Relaxed point defects in CaAl2S2Te2 (R-3m)

Each is one defect in a periodic cell, named by the atoms that it adds and removes. Nearby atoms may have rearranged, and its site needn't be the most stable one. Unless it was free, the lattice is the bulk crystal's, which may come from another functional.

One S vacancy (Al14Ca7S13Te14, charge +2), loosely relaxed in r2SCAN+rVV10:
48
Lattice="-10.3321 3.5791 0 -2.0664 10.7374 0 0 -4.7722 -13.3116" pbc="T T T"
Ca -2.075 -1.417 -13.032
Ca -4.288 2.502 -13.034
Ca -10.163 6.073 -13.043
S -10.37 3.588 -11.856
S -8.286 -0.008 -11.785
S -4.11 0.028 -11.841
S -2.052 3.581 -11.774
S -6.376 3.672 -11.782
S -8.09 7.265 -11.785
S -4.112 6.944 -11.707
Al -4.129 0.015 -9.663
Al -10.321 3.578 -9.68
Al -8.166 0.057 -9.624
Al -2.06 3.5 -9.599
Al -6.234 3.624 -9.62
Al -8.218 7.192 -9.622
Al -4.207 7.164 -9.551
Te -10.292 5.955 -8.453
Te -2.067 -1.158 -8.449
Te -8.288 2.409 -8.414
Te -4.173 2.385 -8.442
Te -2.042 5.96 -8.378
Te -8.23 9.558 -8.402
Te -6.23 5.959 -8.336
Al -2.074 5.948 -5.438
Te -2.071 3.384 -5.001
Te -4.288 7.247 -4.987
Te -10.187 10.818 -4.973
Te -4.136 -0.004 -4.768
Te -10.329 3.581 -4.828
Te -6.224 3.58 -4.816
Te -8.276 7.145 -4.818
Al -8.309 2.386 -3.608
Al -4.172 2.401 -3.613
Al -6.205 5.937 -3.613
Al -10.329 5.969 -3.613
Al -8.285 9.505 -3.607
Al -4.106 9.552 -3.61
S -4.061 2.48 -1.451
S -6.111 6.036 -1.451
S -10.425 5.991 -1.448
S -4.075 9.437 -1.445
S -8.382 9.568 -1.446
S -10.33 13.041 -1.443
Ca -6.193 10.736 -0.09
Ca -6.199 3.63 -0.02
Ca -8.305 7.14 -0.026
Ca -12.369 14.295 -0.003

One S vacancy (Al14Ca7S13Te14, charge +1, atomic moments summing to 0.4 μB), relaxed in r2SCAN+rVV10:
48
Lattice="-10.3321 3.5791 0 -2.0664 10.7374 0 0 -4.7722 -13.3116" pbc="T T T"
Ca -2.084 -1.398 -13.076
Ca -4.31 2.502 -13.061
Ca -10.148 6.071 -13.063
S -10.376 3.587 -11.857
S -8.271 0.011 -11.825
S -4.106 0.036 -11.841
S -2.057 3.54 -11.841
S -6.379 3.671 -11.774
S -4.148 6.971 -11.772
S -8.097 7.265 -11.773
Al -8.21 0.045 -9.664
Al -4.133 0.016 -9.663
Al -2.062 3.532 -9.665
Al -10.326 3.584 -9.68
Al -6.241 3.624 -9.611
Al -8.224 7.192 -9.611
Al -4.189 7.153 -9.613
Te -2.068 -1.174 -8.467
Te -4.158 2.397 -8.465
Te -10.316 5.965 -8.464
Te -2.059 5.957 -8.516
Te -8.297 2.397 -8.421
Te -8.255 9.572 -8.418
Te -6.219 5.97 -8.348
Al -2.009 5.911 -5.377
Te -2.113 3.289 -4.906
Te -4.289 7.269 -4.947
Te -10.118 10.891 -4.875
Te -10.289 3.545 -4.795
Te -6.181 3.645 -4.781
Te -8.324 7.141 -4.793
Te -4.14 -0.046 -4.745
Al -8.227 2.422 -3.573
Al -4.185 2.351 -3.59
Al -10.362 5.919 -3.603
Al -6.192 6.011 -3.615
Al -8.278 9.507 -3.598
Al -4.099 9.531 -3.607
S -4.096 2.456 -1.421
S -10.42 5.983 -1.429
S -6.124 6.039 -1.44
S -4.08 9.451 -1.434
S -8.372 9.554 -1.427
S -10.314 13.071 -1.403
Ca -6.205 10.729 -0.093
Ca -6.194 3.636 -0.012
Ca -8.307 7.142 -0.032
Ca -12.373 14.297 -0.003

One Te vacancy (Al14Ca7S14Te13, charge +2), relaxed in r2SCAN+rVV10:
48
Lattice="-10.3321 3.5791 0 -2.0664 10.7374 0 0 -4.7722 -13.3116" pbc="T T T"
S -4.073 7.117 -11.852
S -8.327 -0.025 -11.829
S -10.353 3.598 -11.82
S -6.201 3.551 -11.816
S -2.059 3.637 -11.845
S -8.239 7.163 -11.819
S -4.132 -0.013 -11.714
Al -7.656 0.359 -9.873
Al -2.057 2.899 -9.876
Al -4.682 7.519 -9.88
Al -10.27 3.537 -9.679
Al -6.139 3.675 -9.676
Al -8.333 7.164 -9.678
Al -4.117 -0.006 -9.552
Te -2.01 -1.206 -8.364
Te -8.197 2.436 -8.394
Te -4.121 2.415 -8.361
Te -10.334 5.924 -8.39
Te -6.207 6.029 -8.399
Te -8.29 9.528 -8.363
Te -2.075 3.592 -4.85
Te -4.134 7.144 -4.85
Te -10.349 10.729 -4.857
Te -4.137 -0.003 -4.84
Te -10.34 3.577 -4.835
Te -6.199 3.58 -4.844
Te -8.273 7.15 -4.849
Al -8.271 2.373 -3.653
Al -10.353 5.969 -3.651
Al -8.284 9.539 -3.656
Al -4.137 2.383 -3.64
Al -6.207 5.961 -3.638
Al -2.079 5.962 -3.628
Al -4.148 9.523 -3.648
S -8.237 2.391 -1.481
S -4.13 2.384 -1.469
S -10.342 5.98 -1.479
S -6.202 5.963 -1.465
S -2.065 5.97 -1.457
S -8.261 9.542 -1.487
S -4.134 9.519 -1.476
Ca -10.326 3.576 -0.142
Ca -8.28 7.171 -0.051
Ca -10.309 10.742 -0.055
Ca -6.199 10.717 -0.056
Ca -6.184 3.58 -0.033
Ca -2.073 3.586 -0.04
Ca -4.138 7.14 -0.032

One Te vacancy (Al14Ca7S14Te13, charge -2), loosely relaxed in r2SCAN+rVV10:
48
Lattice="-10.3321 3.5791 0 -2.0664 10.7374 0 0 -4.7722 -13.3116" pbc="T T T"
Ca -6.172 -1.198 -13.261
Ca -8.249 2.414 -13.295
Ca -4.112 2.366 -13.27
Ca -10.318 5.97 -13.255
Ca -2.008 -1.259 -13.177
Ca -6.11 5.961 -13.181
S -8.226 0.05 -11.918
S -2.075 3.586 -11.895
S -4.107 -0.032 -11.828
S -6.183 3.544 -11.821
S -10.303 3.614 -11.807
S -8.242 7.148 -11.832
S -3.954 7.063 -11.803
Al -8.814 0.16 -9.766
Al -2.477 3.985 -9.73
Al -3.17 6.606 -9.727
Al -4.19 -0.134 -9.634
Al -6.25 3.633 -9.624
Al -10.481 3.724 -9.611
Al -8.29 7.179 -9.629
Te -2.037 -1.383 -8.57
Te -6.114 6.021 -8.552
Te -10.561 6.204 -8.573
Te -8.503 9.61 -8.571
Te -4.226 2.288 -8.491
Te -8.364 2.549 -8.476
Te -4.127 0.002 -4.869
Te -10.325 3.589 -4.867
Te -6.173 3.57 -4.857
Te -2.076 3.588 -4.859
Te -4.101 7.14 -4.864
Te -8.243 7.168 -4.883
Te -10.335 10.71 -4.856
Al -8.258 2.375 -3.664
Al -10.322 5.982 -3.662
Al -4.134 9.533 -3.654
Al -4.122 2.367 -3.599
Al -2.064 5.948 -3.591
Al -6.192 5.958 -3.648
Al -8.251 9.536 -3.622
S -8.193 2.356 -1.51
S -10.308 6 -1.509
S -6.178 5.961 -1.492
S -4.126 9.521 -1.501
S -8.21 9.587 -1.465
S -4.08 2.366 -1.44
S -2.04 5.911 -1.438
Ca -10.268 3.568 -0.062

One Te vacancy (Al14Ca7S14Te13, charge +1, atomic moments summing to 0.4 μB), relaxed in r2SCAN+rVV10:
48
Lattice="-10.3321 3.5791 0 -2.0664 10.7374 0 0 -4.7722 -13.3116" pbc="T T T"
S -4.078 7.115 -11.85
S -4.114 -0.053 -11.753
S -8.282 -0.021 -11.824
S -6.2 3.519 -11.807
S -10.342 3.576 -11.836
S -2.053 3.602 -11.836
S -8.235 7.146 -11.822
Al -7.192 0.613 -10.077
Al -4.751 7.6 -9.907
Al -2.077 2.95 -9.827
Al -10.302 3.507 -9.68
Al -8.347 7.194 -9.667
Al -4.405 0.115 -9.591
Al -6.21 3.648 -9.647
Te -2.138 -1.1 -8.437
Te -8.247 2.428 -8.404
Te -10.338 5.903 -8.412
Te -6.216 6.048 -8.44
Te -4.142 2.51 -8.335
Te -8.41 9.463 -8.331
Te -8.263 7.135 -4.851
Te -4.119 7.142 -4.852
Te -10.338 10.717 -4.853
Te -4.124 -0.019 -4.83
Te -10.337 3.559 -4.838
Te -6.194 3.563 -4.841
Te -2.064 3.575 -4.833
Al -8.27 2.36 -3.645
Al -4.135 2.367 -3.628
Al -10.335 5.945 -3.645
Al -6.193 5.95 -3.644
Al -2.07 5.953 -3.623
Al -8.275 9.522 -3.648
Al -4.134 9.513 -3.62
S -8.244 2.366 -1.477
S -4.133 2.364 -1.462
S -10.332 5.946 -1.478
S -6.183 5.957 -1.479
S -2.055 5.959 -1.456
S -8.25 9.516 -1.48
S -4.101 9.512 -1.45
Ca -10.285 3.575 -0.062
Ca -6.198 3.577 -0.02
Ca -2.058 3.566 -0.04
Ca -8.271 7.128 -0.033
Ca -4.132 7.114 -0.008
Ca -10.296 10.719 -0.029
Ca -6.191 10.696 -0.03

One Te vacancy (Al14Ca7S14Te13, charge -1, atomic moments summing to 0.4 μB), relaxed in r2SCAN+rVV10:
48
Lattice="-10.3321 3.5791 0 -2.0664 10.7374 0 0 -4.7722 -13.3116" pbc="T T T"
Ca -6.19 -1.198 -13.276
Ca -8.27 2.404 -13.289
Ca -4.128 2.376 -13.28
Ca -10.322 5.982 -13.276
Ca -2.036 -1.232 -13.232
Ca -6.145 5.952 -13.238
S -8.285 0.013 -11.875
S -2.079 3.629 -11.882
S -4.122 -0.024 -11.834
S -6.199 3.544 -11.82
S -10.329 3.621 -11.818
S -4.009 7.083 -11.831
S -8.234 7.15 -11.833
Al -4.146 -0.103 -9.655
Al -8.68 0.06 -9.715
Al -2.312 3.97 -9.725
Al -3.447 6.723 -9.712
Al -6.217 3.58 -9.636
Al -10.435 3.705 -9.637
Al -8.223 7.186 -9.649
Te -2.005 -1.389 -8.551
Te -4.122 2.339 -8.495
Te -8.352 2.493 -8.469
Te -6.054 5.981 -8.53
Te -10.47 6.185 -8.547
Te -8.432 9.598 -8.526
Te -4.134 0.001 -4.866
Te -10.335 3.587 -4.855
Te -6.181 3.574 -4.855
Te -2.08 3.591 -4.851
Te -4.116 7.135 -4.856
Te -8.246 7.165 -4.873
Te -10.342 10.71 -4.85
Al -8.261 2.374 -3.663
Al -10.329 5.982 -3.662
Al -4.146 9.528 -3.658
Al -4.132 2.37 -3.61
Al -6.201 5.955 -3.633
Al -2.073 5.954 -3.592
Al -8.26 9.535 -3.624
S -8.214 2.37 -1.505
S -10.321 6.009 -1.505
S -6.198 5.962 -1.472
S -4.145 9.517 -1.501
S -8.237 9.569 -1.463
S -4.106 2.371 -1.448
S -2.054 5.941 -1.434
Ca -10.306 3.58 -0.101

One Al vacancy (Al13Ca7S14Te14, charge -2, atomic moments summing to 0.6 μB), relaxed in r2SCAN+rVV10:
48
Lattice="-10.3321 3.5791 0 -2.0664 10.7374 0 0 -4.7722 -13.3116" pbc="T T T"
Ca -6.204 5.903 -13.301
S -6.108 3.488 -11.867
S -2.052 3.473 -11.897
S -8.338 7.083 -11.868
S -8.274 -0.021 -11.815
S -4.143 -0.026 -11.84
S -10.303 3.568 -11.849
S -4.129 7.105 -11.814
Al -8.235 -0.024 -9.656
Al -4.103 -0.013 -9.686
Al -2.039 3.542 -9.739
Al -10.295 3.566 -9.696
Al -6.158 3.552 -9.712
Al -8.256 7.136 -9.716
Al -4.101 7.136 -9.659
Te -2.036 -1.203 -8.461
Te -8.231 2.373 -8.466
Te -4.093 2.372 -8.459
Te -10.326 5.948 -8.467
Te -6.196 5.934 -8.485
Te -2.044 5.908 -8.46
Te -8.23 9.508 -8.459
Te -4.221 7.273 -4.91
Te -10.345 10.846 -4.864
Te -4.109 0.157 -4.799
Te -10.378 3.709 -4.787
Te -6.195 3.693 -4.8
Te -8.349 7.233 -4.817
Te -2.101 4.041 -4.22
Al -8.275 2.4 -3.686
Al -6.182 6.118 -3.685
Al -4.174 9.528 -3.673
Al -8.346 9.693 -3.709
Al -4.14 2.512 -3.549
Al -10.409 6.079 -3.539
S -2.061 5.736 -1.622
S -8.266 2.389 -1.492
S -6.236 5.934 -1.498
S -8.205 9.515 -1.522
S -4.133 9.541 -1.48
S -4.193 2.312 -1.377
S -10.272 5.886 -1.372
Ca -4.047 7.038 -0.225
Ca -10.394 10.623 -0.238
Ca -2.061 3.546 -0.023
Ca -6.226 3.551 -0.007
Ca -8.234 7.15 -0.02
Ca -2.064 10.665 0.001

One interstitial S atom (Al14Ca7S15Te14, charge -2), relaxed in r2SCAN+rVV10:
50
Lattice="-10.3321 3.5791 0 -2.0664 10.7374 0 0 -4.7722 -13.3116" pbc="T T T"
Ca -8.27 2.384 -13.293
Ca -6.042 -1.255 -13.061
Ca -2.212 -1.298 -13.064
Ca -6.218 6.134 -13.066
S -2.064 3.578 -11.975
S -4.127 0.507 -11.924
S -6.248 3.652 -11.857
S -8.69 6.919 -11.914
S -3.717 6.881 -11.922
S -8.183 -0.001 -11.849
S -10.383 3.495 -11.847
S -4.113 -2.367 -10.89
Al -4.12 -0.235 -9.851
Al -8.03 7.294 -9.85
Al -2.05 3.584 -9.792
Al -4.338 7.287 -9.849
Al -8.321 -0.025 -9.672
Al -6.123 3.542 -9.682
Al -10.317 3.663 -9.671
Te -4.075 2.313 -8.571
Te -2.151 5.961 -8.568
Te -10.283 6.052 -8.562
Te -8.255 2.392 -8.517
Te -1.981 -1.142 -8.405
Te -6.198 5.873 -8.415
Te -8.338 9.593 -8.414
Te -4.165 0.027 -4.899
Te -2.082 3.546 -4.902
Te -10.301 3.597 -4.858
Te -6.177 3.58 -4.89
Te -8.272 7.16 -4.87
Te -4.166 7.173 -4.865
Te -10.342 10.705 -4.857
Al -8.235 2.369 -3.672
Al -2.108 5.923 -3.681
Al -4.156 9.584 -3.692
Al -4.143 2.384 -3.619
Al -6.231 5.947 -3.631
Al -10.348 5.986 -3.628
Al -8.257 9.531 -3.626
S -8.057 2.296 -1.531
S -4.142 2.386 -1.461
S -2.238 5.831 -1.537
S -6.242 5.895 -1.479
S -10.38 6.039 -1.475
S -8.18 9.543 -1.474
S -4.157 9.771 -1.55
Ca -10.101 3.527 -0.175
Ca -4.203 7.388 -0.182
Ca -10.486 10.562 -0.165

One interstitial S atom (Al14Ca7S15Te14, charge -1, atomic moments summing to 0.6 μB), relaxed in r2SCAN+rVV10:
50
Lattice="-10.3321 3.5791 0 -2.0664 10.7374 0 0 -4.7722 -13.3116" pbc="T T T"
Ca -8.286 2.408 -13.305
Ca -6.119 -1.208 -13.151
Ca -2.182 -1.204 -13.198
Ca -6.294 6.075 -13.178
S -4.128 0.433 -11.95
S -2.115 3.656 -11.952
S -8.264 0.009 -11.875
S -6.251 3.651 -11.852
S -8.657 6.982 -11.936
S -10.395 3.521 -11.844
S -3.882 6.967 -11.797
S -3.988 -2.46 -10.816
Al -3.991 -0.226 -9.86
Al -2.021 3.556 -9.776
Al -8.016 7.155 -9.847
Al -8.277 -0.055 -9.7
Al -6.083 3.489 -9.686
Al -10.265 3.607 -9.671
Al -4.257 7.226 -9.607
Te -4.028 2.265 -8.573
Te -10.238 6.009 -8.574
Te -8.203 2.336 -8.518
Te -2.065 5.916 -8.508
Te -8.236 9.526 -8.526
Te -6.189 5.79 -8.364
Te -1.927 -1.131 -8.34
Te -4.173 0.034 -4.901
Te -10.316 3.615 -4.854
Te -6.184 3.585 -4.874
Te -2.093 3.561 -4.903
Te -8.281 7.173 -4.877
Te -4.172 7.189 -4.867
Te -10.339 10.73 -4.882
Al -8.253 2.385 -3.672
Al -2.103 5.948 -3.708
Al -4.166 9.599 -3.692
Al -4.149 2.389 -3.623
Al -10.357 6.001 -3.64
Al -6.237 5.964 -3.641
Al -8.274 9.544 -3.643
S -2.231 5.894 -1.556
S -8.147 2.348 -1.52
S -4.157 2.394 -1.457
S -6.255 5.934 -1.485
S -10.395 6.057 -1.48
S -8.255 9.558 -1.487
S -4.196 9.763 -1.538
Ca -10.2 3.579 -0.183
Ca -4.214 7.374 -0.169
Ca -10.511 10.622 -0.142

One interstitial Te atom (Al14Ca7S14Te15, charge -2), loosely relaxed in r2SCAN+rVV10:
50
Lattice="-10.3321 3.5791 0 -2.0664 10.7374 0 0 -4.7722 -13.3116" pbc="T T T"
Ca -4.288 2.435 -13.298
Ca -10.135 -1.166 -13.245
Ca -8.429 2.241 -13.065
Ca -2.005 -1.275 -13.045
S -7.753 -0.214 -11.984
S -8.667 7.064 -12.039
S -4.066 0.142 -11.874
S -6.348 3.551 -11.792
S -2.265 3.675 -11.841
S -10.383 3.859 -11.818
S -10.531 0.678 -11.171
Te -5.551 7.33 -11.182
Al -8.628 0 -9.985
Al -7.964 7.146 -9.918
Al -4.218 -0.073 -9.702
Al -2.128 3.511 -9.662
Al -6.302 3.593 -9.59
Al -10.363 3.66 -9.636
Al -3.706 7.382 -9.529
Te -10.3 6.061 -8.571
Te -8.361 9.477 -8.641
Te -8.363 2.247 -8.53
Te -4.216 2.326 -8.497
Te -2.1 -1.027 -8.318
Te -2.055 5.789 -8.26
Te -6.492 5.729 -8.143
Te -6.196 3.536 -4.864
Te -2.093 3.523 -4.886
Te -8.347 7.091 -4.901
Te -10.409 10.686 -4.885
Te -4.206 -0.083 -4.822
Te -10.395 3.567 -4.849
Te -4.191 7.156 -4.834
Al -4.151 2.323 -3.653
Al -8.307 2.353 -3.716
Al -8.38 9.442 -3.666
Al -10.385 5.937 -3.6
Al -6.276 5.941 -3.645
Al -2.152 5.897 -3.643
Al -4.177 9.526 -3.573
S -8.215 2.391 -1.568
S -3.923 2.207 -1.512
S -2.299 5.82 -1.494
S -6.317 5.962 -1.493
S -8.576 9.323 -1.525
S -10.406 5.927 -1.44
S -4.126 9.613 -1.41
Ca -5.941 3.433 -0.151
Ca -6.549 10.522 -0.179
Ca -10.629 10.755 -0.144

One interstitial Te atom (Al14Ca7S14Te15, charge -1, atomic moments summing to 0.6 μB), loosely relaxed in r2SCAN+rVV10:
50
Lattice="-10.3321 3.5791 0 -2.0664 10.7374 0 0 -4.7722 -13.3116" pbc="T T T"
Ca -10.127 -1.18 -13.277
Ca -4.245 2.38 -13.29
Ca -1.95 -1.251 -13.113
Ca -8.404 2.247 -13.121
S -7.766 -0.206 -11.975
S -8.618 7.08 -12.023
S -4.043 0.027 -11.866
S -6.32 3.523 -11.835
S -2.24 3.666 -11.846
S -10.346 3.881 -11.833
S -0.251 -2.876 -11.234
Te -5.608 7.21 -10.931
Al -8.662 0.024 -10
Al -8.251 7.2 -9.845
Al -4.224 -0.099 -9.691
Al -6.338 3.508 -9.652
Al -2.189 3.54 -9.673
Al -10.376 3.679 -9.663
Al -3.616 7.48 -9.488
Te -8.4 9.528 -8.593
Te -8.401 2.262 -8.533
Te -4.252 2.325 -8.51
Te -10.382 6.067 -8.539
Te -2.09 -0.967 -8.284
Te -6.556 5.73 -8.281
Te -2.051 5.807 -8.258
Te -2.096 3.518 -4.872
Te -8.32 7.089 -4.905
Te -10.398 10.678 -4.884
Te -4.186 -0.08 -4.81
Te -6.184 3.542 -4.848
Te -10.388 3.553 -4.848
Te -4.182 7.155 -4.833
Al -8.302 2.345 -3.726
Al -8.362 9.448 -3.671
Al -4.133 2.312 -3.629
Al -10.368 5.927 -3.628
Al -6.26 5.943 -3.64
Al -2.141 5.897 -3.649
Al -4.167 9.517 -3.56
S -8.205 2.391 -1.576
S -3.906 2.214 -1.475
S -2.257 5.816 -1.492
S -10.377 5.917 -1.466
S -6.291 5.967 -1.487
S -8.529 9.346 -1.524
S -4.111 9.582 -1.393
Ca -5.97 3.453 -0.187
Ca -6.499 10.528 -0.168
Ca -10.589 10.766 -0.165

One interstitial Al atom (Al15Ca7S14Te14, charge +3), relaxed in r2SCAN+rVV10:
50
Lattice="-10.3321 3.5791 0 -2.0664 10.7374 0 0 -4.7722 -13.3116" pbc="T T T"
Ca -2.069 -1.128 -13.309
Ca -4.078 2.367 -13.304
Ca -10.377 5.935 -13.307
S -8.267 -0.001 -11.771
S -4.148 0.013 -11.79
S -10.33 3.56 -11.792
S -2.049 3.592 -11.79
S -6.207 3.793 -11.728
S -4.308 7.039 -11.744
S -8.061 7.059 -11.742
Al -6.189 5.962 -11.17
Al -8.245 0.015 -9.608
Al -4.111 0.005 -9.633
Al -10.313 3.601 -9.634
Al -2.068 3.585 -9.632
Al -6.186 3.423 -9.507
Al -3.969 7.249 -9.529
Al -8.387 7.259 -9.524
Te -6.186 5.974 -8.456
Te -2.052 -1.149 -8.375
Te -8.295 2.38 -8.366
Te -4.096 2.36 -8.358
Te -2.022 5.948 -8.375
Te -10.356 5.964 -8.386
Te -8.246 9.593 -8.36
Te -10.293 3.587 -4.859
Te -6.239 3.639 -4.868
Te -2.019 3.601 -4.891
Te -8.292 7.117 -4.865
Te -4.163 7.106 -4.893
Te -10.372 10.778 -4.884
Te -4.143 0.012 -4.67
Al -4.137 2.546 -3.725
Al -2.079 5.968 -3.655
Al -8.407 9.479 -3.711
Al -4.028 9.463 -3.718
Al -8.251 2.386 -3.611
Al -10.36 5.943 -3.612
Al -6.227 5.995 -3.599
S -4.136 2.658 -1.542
S -2.065 5.975 -1.482
S -8.466 9.422 -1.527
S -3.925 9.427 -1.535
S -8.172 2.354 -1.434
S -10.403 5.916 -1.433
S -6.209 6.062 -1.423
Ca -6.199 10.763 -1.276
Ca -6.199 3.677 -0.009
Ca -8.343 7.114 -0.007
Ca -12.317 14.272 -0.02

One interstitial Al atom (Al15Ca7S14Te14, charge +2, atomic moments summing to 0.3 μB), loosely relaxed in r2SCAN+rVV10:
50
Lattice="-10.3321 3.5791 0 -2.0664 10.7374 0 0 -4.7722 -13.3116" pbc="T T T"
Ca -6.183 -1.117 -13.302
Ca -2.055 -1.139 -13.28
Ca -8.317 2.342 -13.292
Ca -4.084 2.368 -13.28
Ca -10.364 5.939 -13.288
Ca -12.331 9.504 -13.303
S -8.253 -0.024 -11.79
S -4.133 0.009 -11.793
S -10.311 3.567 -11.799
S -2.048 3.582 -11.8
S -8.025 7.049 -11.771
S -6.205 3.777 -11.741
S -4.279 7.06 -11.737
Al -6.148 5.948 -11.162
Al -8.29 -0.043 -9.617
Al -4.108 0.037 -9.622
Al -10.304 3.631 -9.63
Al -2.12 3.587 -9.629
Al -6.3 3.416 -9.481
Al -8.379 7.274 -9.541
Al -4.015 7.341 -9.476
Te -6.19 5.966 -8.496
Te -2.021 -1.027 -8.366
Te -8.374 2.276 -8.38
Te -4.141 2.371 -8.38
Te -2.051 5.931 -8.401
Te -10.348 5.994 -8.43
Te -8.244 9.603 -8.398
Te -10.284 3.589 -4.862
Te -6.234 3.633 -4.874
Te -2.015 3.599 -4.894
Te -8.285 7.116 -4.87
Te -4.153 7.108 -4.903
Te -10.368 10.771 -4.885
Te -4.139 0.008 -4.676
Al -4.13 2.536 -3.725
Al -8.399 9.478 -3.708
Al -4.024 9.465 -3.721
Al -8.246 2.382 -3.609
Al -10.353 5.943 -3.608
Al -6.217 5.992 -3.604
Al -2.075 5.965 -3.647
S -4.12 2.648 -1.546
S -2.062 5.971 -1.476
S -8.46 9.419 -1.528
S -3.92 9.423 -1.543
S -8.179 2.36 -1.434
S -10.385 5.92 -1.432
S -6.2 6.045 -1.43
Ca -6.191 10.754 -1.213

S in place of one Ca atom (Al14Ca6S15Te14, charge -2), loosely relaxed in r2SCAN+rVV10:
49
Lattice="-10.3321 3.5791 0 -2.0664 10.7374 0 0 -4.7722 -13.3116" pbc="T T T"
Ca -2.011 -1.18 -13.278
Ca -8.255 2.32 -13.3
Ca -4.023 2.574 -13.259
Ca -10.332 6.048 -13.277
Ca -5.984 5.978 -13.269
Ca -6.209 -1.211 -13.244
S -8.284 -0.036 -11.845
S -4.104 0.086 -11.836
S -10.272 3.619 -11.807
S -6.211 3.583 -11.815
S -8.175 7.108 -11.819
S -2.117 -3.387 -11.665
S -1.944 3.5 -11.667
Al -8.207 0.021 -9.729
Al -4.063 0.051 -9.681
Al -6.137 3.613 -9.662
Al -8.193 7.169 -9.668
Al -10.257 3.628 -9.65
Al -1.98 3.581 -9.562
Al -4.082 7.23 -9.564
Te -8.201 9.556 -8.484
Te -2.007 -1.087 -8.381
Te -8.203 2.395 -8.449
Te -4.11 2.413 -8.405
Te -10.222 5.978 -8.36
Te -6.164 5.972 -8.403
Te -1.986 6.005 -8.41
Te -4.265 0.077 -5.005
Te -4.143 7.016 -5.017
Te -10.288 3.596 -4.79
Te -6.212 3.578 -4.828
Te -2.055 3.573 -4.844
Te -8.241 7.182 -4.794
Te -10.335 10.73 -4.833
Al -4.214 9.5 -4.073
Al -4.134 2.386 -3.628
Al -6.191 5.943 -3.583
Al -10.333 6.01 -3.551
Al -2.082 5.97 -3.634
Al -8.278 9.564 -3.565
Al -8.23 2.344 -3.54
S -4.88 9.121 -2.02
S -4.087 2.384 -1.473
S -2.076 6.014 -1.48
S -8.208 2.406 -1.431
S -6.119 5.908 -1.432
S -10.316 6.024 -1.44
S -8.276 9.591 -1.413
S -3.458 9.933 -0.744

S in place of one Ca atom (Al14Ca6S15Te14, charge -4), loosely relaxed in r2SCAN+rVV10:
49
Lattice="-10.3321 3.5791 0 -2.0664 10.7374 0 0 -4.7722 -13.3116" pbc="T T T"
Ca -1.789 -1.518 -13.184
Ca -8.325 2.156 -13.066
S -3.758 0.005 -12.062
S -6.252 3.638 -11.879
S -2.162 3.731 -11.915
S -10.263 3.79 -11.885
S -8.466 7.172 -11.909
S -5.073 7.294 -11.642
S -10.007 0.424 -11.402
S -6.866 0.322 -11.332
Al -4.878 0.063 -10.189
Al -3.576 7.363 -10.104
Al -8.474 -0.01 -9.8
Al -2.148 3.475 -9.789
Al -10.409 3.505 -9.716
Al -6.293 3.612 -9.684
Al -8.244 7.07 -9.727
Te -4.26 2.212 -8.665
Te -2.101 -1.256 -8.61
Te -10.398 5.921 -8.553
Te -8.338 2.348 -8.466
Te -2.203 5.766 -8.415
Te -6.32 5.865 -8.425
Te -8.327 9.366 -8.4
Te -4.169 -0.07 -4.907
Te -10.339 3.522 -4.894
Te -6.178 3.549 -4.922
Te -2.037 3.513 -4.923
Te -8.26 7.101 -4.92
Te -4.144 7.107 -4.892
Te -10.338 10.686 -4.885
Al -4.122 2.327 -3.72
Al -8.25 2.357 -3.655
Al -6.216 5.924 -3.654
Al -2.085 5.895 -3.665
Al -10.312 5.901 -3.637
Al -8.302 9.454 -3.638
Al -4.16 9.493 -3.639
S -3.969 2.321 -1.578
S -8.115 2.432 -1.539
S -10.197 5.804 -1.526
S -2.106 5.822 -1.523
S -6.222 5.961 -1.5
S -8.421 9.387 -1.495
S -4.158 9.55 -1.521
Ca -5.969 3.522 -0.093
Ca -6.34 10.646 -0.138
Ca -10.503 10.852 -0.064
Ca -4.129 7.216 -0.019

S in place of one Ca atom (Al14Ca6S15Te14, charge -1, atomic moments summing to 0.6 μB), loosely relaxed in r2SCAN+rVV10:
49
Lattice="-10.3321 3.5791 0 -2.0664 10.7374 0 0 -4.7722 -13.3116" pbc="T T T"
Ca -6.264 -1.197 -13.293
Ca -8.306 2.288 -13.303
Ca -4.089 2.449 -13.155
Ca -6.112 5.974 -13.173
S -8.331 -0.061 -11.852
S -4.128 -0.006 -11.834
S -10.309 3.625 -11.836
S -6.256 3.552 -11.799
S -8.234 7.148 -11.814
S -2.091 -3.416 -11.73
S -1.946 3.491 -11.738
Al -8.22 0.022 -9.734
Al -4.092 0.02 -9.675
Al -10.284 3.616 -9.677
Al -8.223 7.183 -9.657
Al -6.175 3.597 -9.64
Al -2.013 3.606 -9.607
Al -4.085 7.198 -9.601
Te -8.233 9.566 -8.461
Te -2.025 -1.127 -8.417
Te -8.242 2.391 -8.447
Te -4.112 2.401 -8.437
Te -10.269 5.978 -8.409
Te -6.175 5.975 -8.424
Te -2.009 5.996 -8.419
Te -4.121 7.088 -4.959
Te -4.187 0.056 -4.939
Te -10.219 3.64 -4.883
Te -6.167 3.593 -4.829
Te -2.052 3.592 -4.847
Te -8.227 7.188 -4.831
Te -10.303 10.725 -4.844
Al -4.083 9.569 -4.031
Al -8.208 2.358 -3.583
Al -4.11 2.394 -3.61
Al -10.316 6.022 -3.593
Al -6.189 5.968 -3.599
Al -2.058 5.979 -3.633
Al -8.25 9.548 -3.584
S -4.588 9.274 -1.868
S -4.112 2.347 -1.452
S -8.276 2.405 -1.468
S -10.347 5.965 -1.477
S -2.104 6.04 -1.475
S -6.124 5.972 -1.443
S -8.211 9.544 -1.428
S -3.356 9.993 -0.412
Ca -2.024 3.599 -0.025
Ca -10.302 10.791 -0.036
